Relaxed crystal structures

CsErZnTe3 (Cmcm), relaxed in HSE06:
{"group": "Cmcm", "cell": {"a": 4.404, "b": 17.211, "c": 11.631}, "sites": [["Cs", "4c", 0, 0.2527, 0.25], ["Er", "4a", 0, 0, 0], ["Zn", "4c", 0, 0.5359, 0.25], ["Te", "4c", 0, 0.9405, 0.25], ["Te", "8f", 0, 0.3827, 0.5574]]}
